Relaxed structures from a DFT study of these cases:
- Mo(CO)6 adsorbed on a full inhibitor layer of CF3COOH (bound by CF3COOH + OH* → C2O2F3* + H2O; 3.6 per nm²) on amorphous Al2O3 with 7.2 OH per nm²
- the reaction [C2F3O2]* + Mo(CO)6 → [C2F3O2]Mo(CO)5* + CO at a full inhibitor layer of CF3COOH (bound by CF3COOH + OH* → C2O2F3* + H2O; 3.6 per nm²) on amorphous Al2O3 with 7.2 OH per nm²
- Mo(CO)6 adsorbed on a full inhibitor layer of CF3COOH (bound by CF3COOH + OH* → C2O2F3* + H2O; 3.6 per nm²), less one molecule per cell, on amorphous Al2O3 with 7.2 OH per nm²
- the reaction [C2F3O2]* + Mo(CO)6 → [C2F3O2]Mo(CO)5* + CO at a full inhibitor layer of CF3COOH (bound by CF3COOH + OH* → C2O2F3* + H2O; 3.6 per nm²), less one molecule per cell, on amorphous Al2O3 with 7.2 OH per nm²
- the reaction Mo(CO)6 → Mo(CO)5* + CO at a full inhibitor layer of CF3COOH (bound by CF3COOH + OH* → C2O2F3* + H2O; 3.6 per nm²), less one molecule per cell, on amorphous Al2O3 with 7.2 OH per nm²

They can include metastable forms and reference structures, such as a clean host or a free molecule. Learned potentials proposed many of the starting structures, and made any amorphous part.

A slab (Al36C14F12H10MoO71), relaxed in r2SCAN+rVV10 with the first 52 atoms held:
144
Lattice="10.3634 0 0 -0.0736 10.699 0 0 0 30" pbc="T T F"
H 0.559 4.656 6
H 9.607 0.713 6.199
H 5.632 10.403 6.731
O 0.467 5.129 6.829
O 9.748 10.666 6.761
H 9.216 6.821 7.071
O 5.081 10.394 7.52
H 5.85 3.325 7.611
H 1.074 0.032 7.696
O 8.667 6.339 7.703
O 9.895 2.857 7.856
O 7.309 9.059 7.923
O 7.394 1.112 8.008
O 5.21 2.731 8.013
O 2.407 3.369 8.13
Al 9.449 4.684 8.081
Al 1.776 5.05 8.104
O 2.843 6.349 8.106
Al 8.641 10.293 8.097
O 1.708 0.529 8.281
Al 1.059 2.227 8.485
Al 5.694 1.061 8.626
O 7.882 4.029 8.639
O 9.609 8.793 8.656
Al 8.473 2.212 8.85
Al 5.698 9.097 8.78
Al 8.071 7.672 8.858
O 3.776 9.044 9.201
Al 3.864 3.176 9.336
O 0.419 4.942 9.326
O 9.387 0.712 9.424
Al 3.141 7.388 9.432
O 4.031 1.361 9.509
O 6.329 7.542 9.528
Al 2.936 10.63 9.5
O 5.972 10.427 9.972
Al 6.879 4.149 10.114
O 0.801 2.328 10.245
O 5.134 4.168 10.174
Al 10.305 8.272 10.16
O 1.593 7.613 10.329
O 9.011 7.104 10.36
O 7.605 2.534 10.503
O 2.728 4.054 10.619
Al 0.226 0.58 10.739
O 4.096 6.629 10.674
Al 0.954 4.024 10.781
O 1.936 10.629 10.955
O 7.274 5.504 11.122
Al 5.875 6.843 11.183
O 9.971 9.604 11.252
Al 4.009 4.947 11.604
Al 5.903 10.12 11.637
Al 8.884 5.936 11.695
O 10.062 4.566 11.938
Al 8.035 1.814 12.109
Al 1.984 7.278 12.074
O 6.392 8.443 12.176
O 9.751 1.283 12.274
O 4.395 10.523 12.479
O 6.886 0.55 12.593
O 2.48 5.657 12.563
O 5.238 5.977 12.622
O 0.283 7.465 12.687
Al 2.549 10.409 12.69
O 4.497 3.603 12.794
Al 10.088 9.165 12.903
O 2.752 8.534 13.041
O 2.312 1.46 13.215
O 7.606 3.142 13.156
O 8.63 5.967 13.492
O 0.883 10.232 13.563
Al 3.506 2.546 13.769
Al 6.012 3.355 13.777
Al 9.706 4.375 13.781
Al 7.085 8.49 13.845
Al 0.438 1.213 13.858
Al 5.335 0.225 14.018
O 8.826 8.675 14.002
O 0.213 2.916 14.343
Al 2.273 5.412 14.301
Al 5.155 6.151 14.327
O 5.067 1.908 14.48
O 0.572 5.527 14.516
Al 10.002 7.066 14.473
H 1.614 3.365 14.763
O 2.584 3.719 14.77
O 6.514 7.148 14.799
O 6.554 9.931 14.774
O 6.056 4.722 14.919
O 3.513 6.582 14.86
Al 2.835 8.351 14.885
O 3.753 10.049 14.856
O 9.129 1.018 15.088
Al 7.665 5.648 15.084
O 1.042 8.041 15.222
O 8.691 4.202 15.313
O 1.473 0.997 15.736
H 3.566 10.442 15.722
Al 7.911 10.582 15.73
Al 9.369 2.663 15.821
O 8.893 6.73 15.917
H 0.908 8.258 16.189
H 8.625 7.515 16.422
O 3.233 8.436 16.704
C 1.323 1.682 16.759
O 8.474 9.289 16.85
O 6.928 0.808 16.926
O 0.409 2.519 17.005
O 8.176 2.629 17.282
F 3.332 0.655 17.516
C 7.246 1.856 17.553
C 2.482 8.564 17.726
O 1.257 8.656 17.744
O 1.095 5.423 17.839
C 2.407 1.586 17.851
F 3.036 2.763 17.95
C 9.017 9.733 17.965
O 9.508 0.152 18.132
F 5.712 3.39 18.43
F 9.168 7.463 18.691
C 6.374 2.272 18.759
C 0.841 5.128 18.916
F 4.5 9.01 18.93
F 1.91 1.262 19.032
F 5.501 1.331 19.09
C 3.252 8.558 19.068
C 8.946 8.715 19.119
F 3.317 7.286 19.515
F 7.696 8.758 19.618
F 7.149 2.533 19.81
F 2.632 9.295 19.982
F 9.797 8.999 20.087
O 9.848 1.651 20.593
C 10.227 2.727 20.603
O 7.798 5.542 20.573
C 8.893 5.244 20.696
Mo 0.493 4.664 20.889
O 3.522 3.649 20.975
C 2.442 4.022 20.967
C 1.036 6.551 21.492
O 1.319 7.566 21.929
C 0.242 4.282 22.889
O 0.119 4.081 24.006

A slab (Al36C14F12H10MoO71), relaxed in r2SCAN+rVV10 with the first 52 atoms held:
144
Lattice="10.3634 0 0 -0.0736 10.699 0 0 0 30" pbc="T T F"
H 0.559 4.656 6
H 9.607 0.713 6.199
H 5.632 10.403 6.731
O 0.467 5.129 6.829
O 9.748 10.666 6.761
H 9.216 6.821 7.071
O 5.081 10.394 7.52
H 5.85 3.325 7.611
H 1.074 0.032 7.696
O 8.667 6.339 7.703
O 9.895 2.857 7.856
O 7.309 9.059 7.923
O 7.394 1.112 8.008
O 5.21 2.731 8.013
O 2.407 3.369 8.13
Al 9.449 4.684 8.081
Al 1.776 5.05 8.104
O 2.843 6.349 8.106
Al 8.641 10.293 8.097
O 1.708 0.529 8.281
Al 1.059 2.227 8.485
Al 5.694 1.061 8.626
O 7.882 4.029 8.639
O 9.609 8.793 8.656
Al 8.473 2.212 8.85
Al 5.698 9.097 8.78
Al 8.071 7.672 8.858
O 3.776 9.044 9.201
Al 3.864 3.176 9.336
O 0.419 4.942 9.326
O 9.387 0.712 9.424
Al 3.141 7.388 9.432
O 4.031 1.361 9.509
O 6.329 7.542 9.528
Al 2.936 10.63 9.5
O 5.972 10.427 9.972
Al 6.879 4.149 10.114
O 0.801 2.328 10.245
O 5.134 4.168 10.174
Al 10.305 8.272 10.16
O 1.593 7.613 10.329
O 9.011 7.104 10.36
O 7.605 2.534 10.503
O 2.728 4.054 10.619
Al 0.226 0.58 10.739
O 4.096 6.629 10.674
Al 0.954 4.024 10.781
O 1.936 10.629 10.955
O 7.274 5.504 11.122
Al 5.875 6.843 11.183
O 9.971 9.604 11.252
Al 4.009 4.947 11.604
Al 5.907 10.123 11.637
Al 8.88 5.929 11.693
O 10.064 4.565 11.941
Al 8.038 1.812 12.11
Al 1.99 7.285 12.077
O 6.392 8.444 12.172
O 9.755 1.274 12.283
O 4.395 10.53 12.471
O 6.898 0.545 12.591
O 2.468 5.656 12.552
O 5.242 5.97 12.614
O 0.303 7.491 12.718
Al 2.55 10.41 12.701
O 4.492 3.605 12.792
Al 10.074 9.183 12.902
O 2.768 8.536 13.044
O 2.299 1.466 13.207
O 7.604 3.14 13.154
O 8.638 5.975 13.488
O 0.884 10.217 13.585
Al 3.496 2.552 13.763
Al 6.011 3.357 13.773
Al 9.707 4.379 13.787
Al 7.083 8.5 13.841
Al 0.446 1.211 13.868
Al 5.303 0.231 14.021
O 8.825 8.683 14.006
Al 2.271 5.412 14.291
Al 5.166 6.143 14.32
O 0.202 2.912 14.358
O 5.057 1.915 14.474
O 0.57 5.529 14.527
Al 10.012 7.079 14.476
H 1.609 3.365 14.775
O 2.577 3.719 14.767
O 3.524 6.562 14.826
O 6.52 7.149 14.783
O 6.515 9.931 14.77
O 3.681 10.112 14.827
O 6.064 4.72 14.913
Al 2.877 8.363 14.881
O 9.098 1.022 15.11
Al 7.667 5.659 15.086
O 8.687 4.213 15.31
O 1.109 7.982 15.319
O 1.469 0.981 15.718
H 3.451 10.514 15.68
Al 7.837 10.628 15.739
Al 9.349 2.671 15.827
O 8.89 6.76 15.913
H 1.172 7.617 16.232
H 8.576 7.561 16.364
O 3.491 8.412 16.629
C 1.289 1.622 16.766
O 8.392 9.326 16.847
O 6.841 0.875 16.895
O 0.36 2.431 17.028
O 8.142 2.654 17.274
C 7.188 1.91 17.533
C 3.272 7.463 17.47
F 3.191 0.476 17.614
F 5.426 6.532 17.576
O 2.268 6.781 17.568
F 3.093 2.634 17.846
C 2.365 1.509 17.863
O 10.288 5.03 17.901
C 8.908 9.693 17.996
O 9.257 0.123 18.322
F 5.684 3.477 18.398
C 4.505 7.163 18.356
F 0.016 7.958 18.519
C 6.324 2.349 18.735
F 8.268 7.547 18.828
F 5.072 8.274 18.828
C 9.209 8.496 18.92
C 0.21 4.943 19.003
F 1.843 1.347 19.07
F 5.434 1.423 19.07
F 4.219 6.358 19.37
F 7.105 2.602 19.784
F 9.324 8.866 20.184
O 3.542 3.62 20.609
C 2.492 4.053 20.723
C 1.435 6.71 20.932
O 1.917 7.743 20.871
Mo 0.611 4.83 21.011
O 9.814 1.849 21.07
C 10.219 2.915 21.05
C 9.099 5.592 21.358
O 8.053 6.006 21.553
C 0.919 4.766 23.041
O 1.079 4.735 24.171

A slab (Al36C14F12H10MoO71), relaxed in r2SCAN+rVV10 with the first 52 atoms held:
144
Lattice="10.3634 0 0 -0.0736 10.699 0 0 0 30" pbc="T T F"
H 0.559 4.656 6
H 9.607 0.713 6.199
H 5.632 10.403 6.731
O 0.467 5.129 6.829
O 9.748 10.666 6.761
H 9.216 6.821 7.071
O 5.081 10.394 7.52
H 5.85 3.325 7.611
H 1.074 0.032 7.696
O 8.667 6.339 7.703
O 9.895 2.857 7.856
O 7.309 9.059 7.923
O 7.394 1.112 8.008
O 5.21 2.731 8.013
O 2.407 3.369 8.13
Al 9.449 4.684 8.081
Al 1.776 5.05 8.104
O 2.843 6.349 8.106
Al 8.641 10.293 8.097
O 1.708 0.529 8.281
Al 1.059 2.227 8.485
Al 5.694 1.061 8.626
O 7.882 4.029 8.639
O 9.609 8.793 8.656
Al 8.473 2.212 8.85
Al 5.698 9.097 8.78
Al 8.071 7.672 8.858
O 3.776 9.044 9.201
Al 3.864 3.176 9.336
O 0.419 4.942 9.326
O 9.387 0.712 9.424
Al 3.141 7.388 9.432
O 4.031 1.361 9.509
O 6.329 7.542 9.528
Al 2.936 10.63 9.5
O 5.972 10.427 9.972
Al 6.879 4.149 10.114
O 0.801 2.328 10.245
O 5.134 4.168 10.174
Al 10.305 8.272 10.16
O 1.593 7.613 10.329
O 9.011 7.104 10.36
O 7.605 2.534 10.503
O 2.728 4.054 10.619
Al 0.226 0.58 10.739
O 4.096 6.629 10.674
Al 0.954 4.024 10.781
O 1.936 10.629 10.955
O 7.274 5.504 11.122
Al 5.875 6.843 11.183
O 9.971 9.604 11.252
Al 4.009 4.947 11.604
Al 5.902 10.12 11.636
Al 8.886 5.934 11.694
O 10.063 4.563 11.938
Al 8.038 1.814 12.108
Al 1.986 7.28 12.075
O 6.393 8.442 12.173
O 9.752 1.283 12.275
O 4.394 10.522 12.482
O 6.884 0.553 12.589
O 2.485 5.661 12.569
O 5.237 5.979 12.624
O 0.281 7.459 12.679
Al 2.547 10.412 12.683
O 4.497 3.603 12.796
Al 10.092 9.161 12.902
O 2.747 8.539 13.045
O 2.319 1.457 13.223
O 7.612 3.144 13.155
O 8.629 5.961 13.491
O 0.885 10.231 13.562
Al 3.513 2.544 13.778
Al 6.016 3.356 13.775
Al 9.703 4.366 13.781
Al 7.087 8.484 13.84
Al 0.439 1.21 13.866
Al 5.347 0.223 14.015
O 8.828 8.67 13.997
O 0.219 2.914 14.347
Al 2.274 5.417 14.306
Al 5.153 6.154 14.329
O 5.078 1.906 14.474
O 0.571 5.519 14.514
Al 9.998 7.057 14.464
H 1.621 3.368 14.767
O 2.591 3.721 14.779
O 6.517 7.145 14.8
O 6.57 9.929 14.762
O 6.055 4.721 14.918
O 3.512 6.591 14.873
Al 2.827 8.361 14.893
O 3.801 10.02 14.877
O 9.145 1.014 15.09
Al 7.665 5.643 15.085
O 1.034 8.034 15.208
O 8.689 4.194 15.317
O 1.474 0.993 15.741
Al 7.928 10.569 15.715
Al 9.377 2.66 15.828
H 3.678 10.375 15.77
O 8.897 6.722 15.913
H 0.886 8.212 16.183
H 8.629 7.507 16.418
O 3.165 8.484 16.729
C 1.344 1.695 16.755
O 8.474 9.272 16.836
O 6.944 0.79 16.909
O 0.427 2.526 17.009
F 3.612 1.207 17.241
O 8.186 2.609 17.293
C 7.271 1.817 17.564
O 1.164 8.512 17.748
C 2.391 8.499 17.746
C 2.444 1.556 17.832
O 1.119 5.501 17.934
C 8.977 9.705 17.973
O 9.473 0.118 18.164
F 2.642 2.69 18.491
F 5.573 3.153 18.465
F 2.13 0.596 18.701
F 9.009 7.425 18.69
C 6.417 2.166 18.803
C 0.875 5.283 19.031
C 3.159 8.453 19.086
C 8.843 8.685 19.12
F 4.24 9.239 19.053
F 5.713 1.122 19.222
F 3.57 7.188 19.304
F 7.589 8.787 19.602
F 7.196 2.591 19.793
F 2.393 8.824 20.103
F 9.693 8.924 20.102
O 10.284 1.734 20.4
C 0.139 2.844 20.551
O 7.772 5.463 20.591
C 8.879 5.227 20.746
Mo 0.513 4.807 21
O 3.636 4.159 21.2
C 2.52 4.395 21.155
C 0.823 6.705 21.742
O 0.965 7.707 22.268
C 0.217 4.256 22.955
O 0.057 3.935 24.038

A slab (Al36C8F12H10O65), relaxed in r2SCAN+rVV10 with the first 52 atoms held:
131
Lattice="10.3634 0 0 -0.0736 10.699 0 0 0 27.5" pbc="T T F"
H 0.559 4.656 6
H 9.607 0.713 6.199
H 5.632 10.403 6.731
O 0.467 5.129 6.829
O 9.748 10.666 6.761
H 9.216 6.821 7.071
O 5.081 10.394 7.52
H 5.85 3.325 7.611
H 1.074 0.032 7.696
O 8.667 6.339 7.703
O 9.895 2.857 7.856
O 7.309 9.059 7.923
O 7.394 1.112 8.008
O 5.21 2.731 8.013
O 2.407 3.369 8.13
Al 9.449 4.684 8.081
Al 1.776 5.05 8.104
O 2.843 6.349 8.106
Al 8.641 10.293 8.097
O 1.708 0.529 8.281
Al 1.059 2.227 8.485
Al 5.694 1.061 8.626
O 7.882 4.029 8.639
O 9.609 8.793 8.656
Al 8.473 2.212 8.85
Al 5.698 9.097 8.78
Al 8.071 7.672 8.858
O 3.776 9.044 9.201
Al 3.864 3.176 9.336
O 0.419 4.942 9.326
O 9.387 0.712 9.424
Al 3.141 7.388 9.432
O 4.031 1.361 9.509
O 6.329 7.542 9.528
Al 2.936 10.63 9.5
O 5.972 10.427 9.972
Al 6.879 4.149 10.114
O 0.801 2.328 10.245
O 5.134 4.168 10.174
Al 10.305 8.272 10.16
O 1.593 7.613 10.329
O 9.011 7.104 10.36
O 7.605 2.534 10.503
O 2.728 4.054 10.619
Al 0.226 0.58 10.739
O 4.096 6.629 10.674
Al 0.954 4.024 10.781
O 1.936 10.629 10.955
O 7.274 5.504 11.122
Al 5.875 6.843 11.183
O 9.971 9.604 11.252
Al 4.009 4.947 11.604
Al 5.899 10.122 11.64
Al 8.886 5.936 11.693
O 10.062 4.566 11.937
Al 8.038 1.811 12.108
Al 1.984 7.283 12.075
O 6.392 8.442 12.172
O 9.752 1.28 12.275
O 4.394 10.517 12.498
O 6.886 0.551 12.591
O 2.481 5.661 12.56
O 5.236 5.977 12.622
O 0.28 7.462 12.679
Al 2.544 10.409 12.683
O 4.499 3.6 12.797
Al 10.091 9.164 12.903
O 2.748 8.538 13.05
O 2.32 1.451 13.224
O 7.611 3.14 13.158
O 8.629 5.969 13.49
O 0.885 10.231 13.564
Al 3.512 2.54 13.776
Al 6.016 3.351 13.779
Al 9.703 4.371 13.778
Al 7.088 8.482 13.839
Al 0.439 1.209 13.871
Al 5.343 0.214 14.034
O 8.828 8.678 14.004
O 0.211 2.916 14.338
Al 2.273 5.41 14.292
Al 5.154 6.149 14.327
O 5.073 1.902 14.485
O 0.573 5.523 14.517
Al 10.001 7.062 14.466
H 1.611 3.363 14.755
O 2.582 3.718 14.764
O 6.514 7.145 14.799
O 6.575 9.923 14.769
O 6.056 4.72 14.918
O 3.511 6.58 14.865
Al 2.83 8.348 14.898
O 3.808 10.004 14.907
O 9.149 1.008 15.088
Al 7.665 5.648 15.086
O 1.034 8.039 15.205
O 8.689 4.202 15.31
O 1.472 1.01 15.746
Al 7.946 10.549 15.718
Al 9.36 2.662 15.817
H 3.687 10.339 15.808
O 8.898 6.727 15.914
H 0.882 8.248 16.176
H 8.645 7.506 16.436
O 3.169 8.424 16.741
C 1.31 1.696 16.767
O 6.951 0.752 16.917
O 8.524 9.285 16.86
O 0.397 2.538 17
O 8.15 2.606 17.26
C 7.262 1.794 17.556
F 3.169 0.514 17.668
C 2.381 8.507 17.741
O 1.153 8.562 17.716
F 3.173 2.681 17.798
C 2.384 1.598 17.871
C 9.009 9.716 18.007
O 9.492 0.131 18.215
F 5.896 3.323 18.711
F 8.985 7.428 18.725
C 6.46 2.116 18.836
F 4.346 8.932 19.036
F 5.508 1.217 19.058
F 1.867 1.518 19.081
C 3.089 8.49 19.115
C 8.868 8.691 19.153
F 3.118 7.222 19.562
F 7.625 8.839 19.655
F 7.288 2.136 19.878
F 2.431 9.234 20
F 9.741 8.906 20.12

A slab (Al36C8F12H10O65), relaxed in r2SCAN+rVV10 with the first 52 atoms held:
131
Lattice="10.3634 0 0 -0.0736 10.699 0 0 0 27.5" pbc="T T F"
H 0.559 4.656 6
H 9.607 0.713 6.199
H 5.632 10.403 6.731
O 0.467 5.129 6.829
O 9.748 10.666 6.761
H 9.216 6.821 7.071
O 5.081 10.394 7.52
H 5.85 3.325 7.611
H 1.074 0.032 7.696
O 8.667 6.339 7.703
O 9.895 2.857 7.856
O 7.309 9.059 7.923
O 7.394 1.112 8.008
O 5.21 2.731 8.013
O 2.407 3.369 8.13
Al 9.449 4.684 8.081
Al 1.776 5.05 8.104
O 2.843 6.349 8.106
Al 8.641 10.293 8.097
O 1.708 0.529 8.281
Al 1.059 2.227 8.485
Al 5.694 1.061 8.626
O 7.882 4.029 8.639
O 9.609 8.793 8.656
Al 8.473 2.212 8.85
Al 5.698 9.097 8.78
Al 8.071 7.672 8.858
O 3.776 9.044 9.201
Al 3.864 3.176 9.336
O 0.419 4.942 9.326
O 9.387 0.712 9.424
Al 3.141 7.388 9.432
O 4.031 1.361 9.509
O 6.329 7.542 9.528
Al 2.936 10.63 9.5
O 5.972 10.427 9.972
Al 6.879 4.149 10.114
O 0.801 2.328 10.245
O 5.134 4.168 10.174
Al 10.305 8.272 10.16
O 1.593 7.613 10.329
O 9.011 7.104 10.36
O 7.605 2.534 10.503
O 2.728 4.054 10.619
Al 0.226 0.58 10.739
O 4.096 6.629 10.674
Al 0.954 4.024 10.781
O 1.936 10.629 10.955
O 7.274 5.504 11.122
Al 5.875 6.843 11.183
O 9.971 9.604 11.252
Al 4.009 4.947 11.604
Al 8.878 5.932 11.689
Al 5.937 10.15 11.658
O 10.069 4.576 11.945
Al 8.078 1.805 12.084
Al 1.965 7.287 12.09
O 6.367 8.417 12.129
O 9.806 1.321 12.252
O 7.093 0.451 12.52
O 4.427 10.525 12.541
O 2.456 5.655 12.559
O 5.242 5.958 12.611
O 0.255 7.518 12.749
Al 2.546 10.397 12.707
O 4.503 3.595 12.796
Al 10.037 9.218 12.922
O 2.754 8.523 13.061
O 2.309 1.464 13.209
O 7.611 3.101 13.165
O 8.658 6.004 13.49
O 0.877 10.241 13.571
Al 0.45 1.233 13.82
Al 3.505 2.546 13.762
Al 6.018 3.313 13.779
Al 9.746 4.385 13.783
Al 7.017 8.469 13.778
O 8.721 8.899 14.05
Al 5.138 0.15 14.189
Al 2.304 5.394 14.306
Al 5.168 6.117 14.314
O 0.236 2.922 14.354
O 5.045 1.882 14.485
O 0.606 5.523 14.535
Al 10.062 7.043 14.506
O 6.42 9.855 14.719
H 1.648 3.354 14.813
O 2.61 3.71 14.789
O 3.535 6.564 14.818
O 6.531 7.119 14.764
O 6.076 4.694 14.906
Al 2.821 8.327 14.922
O 3.506 10.132 14.875
O 9.205 0.977 15.017
Al 7.673 5.639 15.063
O 8.722 4.217 15.294
O 1.028 8.073 15.261
Al 7.991 10.424 15.447
H 3.057 10.63 15.588
O 1.567 1.03 15.824
Al 9.344 2.632 15.766
O 8.892 6.759 15.903
H 0.816 8.357 16.187
H 8.566 7.562 16.331
O 6.949 0.676 16.65
O 3.36 8.389 16.66
O 8.602 9.366 16.764
C 1.247 1.603 16.878
O 0.278 2.396 17.049
O 8.06 2.554 17.121
C 7.142 1.734 17.291
O 2.46 6.499 17.509
C 3.266 7.4 17.497
O 0.272 9.032 17.645
F 5.066 2.695 17.697
C 9.472 9.358 17.73
F 5.567 7.047 17.848
F 3.116 0.544 17.875
C 2.08 1.343 18.152
C 6.083 2.1 18.349
C 4.436 7.429 18.51
F 2.532 2.489 18.654
F 5.627 1.02 18.971
F 4.658 8.649 19.005
F 8.744 0.424 19.073
F 1.322 0.746 19.077
C 8.879 9.784 19.096
F 6.564 2.95 19.246
F 7.704 9.19 19.307
F 4.256 6.585 19.517
F 9.695 9.507 20.096

A slab (Al36C13F12H10MoO70), relaxed in r2SCAN+rVV10 with the first 52 atoms held:
142
Lattice="10.3634 0 0 -0.0736 10.699 0 0 0 30" pbc="T T F"
H 0.559 4.656 6
H 9.607 0.713 6.199
H 5.632 10.403 6.731
O 0.467 5.129 6.829
O 9.748 10.666 6.761
H 9.216 6.821 7.071
O 5.081 10.394 7.52
H 5.85 3.325 7.611
H 1.074 0.032 7.696
O 8.667 6.339 7.703
O 9.895 2.857 7.856
O 7.309 9.059 7.923
O 7.394 1.112 8.008
O 5.21 2.731 8.013
O 2.407 3.369 8.13
Al 9.449 4.684 8.081
Al 1.776 5.05 8.104
O 2.843 6.349 8.106
Al 8.641 10.293 8.097
O 1.708 0.529 8.281
Al 1.059 2.227 8.485
Al 5.694 1.061 8.626
O 7.882 4.029 8.639
O 9.609 8.793 8.656
Al 8.473 2.212 8.85
Al 5.698 9.097 8.78
Al 8.071 7.672 8.858
O 3.776 9.044 9.201
Al 3.864 3.176 9.336
O 0.419 4.942 9.326
O 9.387 0.712 9.424
Al 3.141 7.388 9.432
O 4.031 1.361 9.509
O 6.329 7.542 9.528
Al 2.936 10.63 9.5
O 5.972 10.427 9.972
Al 6.879 4.149 10.114
O 0.801 2.328 10.245
O 5.134 4.168 10.174
Al 10.305 8.272 10.16
O 1.593 7.613 10.329
O 9.011 7.104 10.36
O 7.605 2.534 10.503
O 2.728 4.054 10.619
Al 0.226 0.58 10.739
O 4.096 6.629 10.674
Al 0.954 4.024 10.781
O 1.936 10.629 10.955
O 7.274 5.504 11.122
Al 5.875 6.843 11.183
O 9.971 9.604 11.252
Al 4.009 4.947 11.604
Al 5.905 10.123 11.64
Al 8.885 5.931 11.697
O 10.063 4.561 11.944
Al 8.045 1.813 12.11
Al 1.985 7.281 12.079
O 6.394 8.44 12.171
O 9.762 1.28 12.282
O 4.39 10.518 12.485
O 6.894 0.555 12.581
O 2.47 5.655 12.562
O 5.247 5.966 12.613
O 0.283 7.472 12.692
Al 2.542 10.404 12.682
O 4.492 3.606 12.797
Al 10.071 9.169 12.899
O 2.76 8.539 13.043
O 2.312 1.453 13.229
O 7.622 3.143 13.164
O 8.634 5.963 13.498
O 0.883 10.211 13.559
Al 3.505 2.548 13.777
Al 6.017 3.349 13.767
Al 9.706 4.364 13.792
Al 7.083 8.48 13.841
Al 0.461 1.203 13.87
Al 5.307 0.218 14.027
O 8.826 8.666 14.011
Al 2.271 5.414 14.305
Al 5.168 6.133 14.317
O 0.196 2.898 14.375
O 5.068 1.906 14.463
O 0.566 5.52 14.526
Al 10.003 7.071 14.467
O 6.525 9.915 14.745
H 1.639 3.359 14.832
O 2.592 3.72 14.786
O 3.534 6.567 14.823
O 6.52 7.136 14.797
O 6.072 4.709 14.915
Al 2.866 8.355 14.884
O 3.752 10.053 14.893
O 9.074 1.005 15.102
Al 7.671 5.652 15.092
O 8.701 4.21 15.339
O 1.085 7.988 15.26
O 1.382 0.894 15.7
Al 7.828 10.604 15.735
Al 9.344 2.641 15.817
H 3.63 10.382 15.798
O 8.896 6.749 15.931
H 1.162 7.558 16.153
H 8.606 7.532 16.426
O 3.365 8.37 16.688
O 6.771 0.936 16.77
C 1.112 1.368 16.816
O 8.208 9.346 16.946
O 0.293 2.295 17.073
O 8.08 2.68 17.262
O 2.045 6.676 17.327
C 7.034 2.019 17.362
F 4.889 2.936 17.404
C 2.98 7.449 17.493
F 3.191 0.701 17.703
C 1.867 0.693 17.985
F 1.415 10.11 18.066
C 5.891 2.593 18.228
C 8.467 9.816 18.151
O 9.148 0.132 18.385
F 4.876 6.463 18.443
O 2.424 4.004 18.611
O 10.146 7.619 18.559
C 3.853 7.29 18.754
F 6.287 3.678 18.884
C 10.033 6.534 18.928
F 7.322 7.855 18.941
C 1.361 4.234 18.97
F 5.451 1.691 19.096
F 1.676 1.273 19.152
F 4.361 8.451 19.16
C 7.751 9.071 19.3
F 6.676 9.815 19.616
Mo 9.88 4.685 19.718
F 3.169 6.748 19.756
F 8.512 8.963 20.38
C 9.765 2.826 20.624
C 8.089 5.236 20.561
O 7.141 5.59 21.091
O 9.73 1.832 21.181
C 0.411 5.388 21.276
O 0.954 5.814 22.197
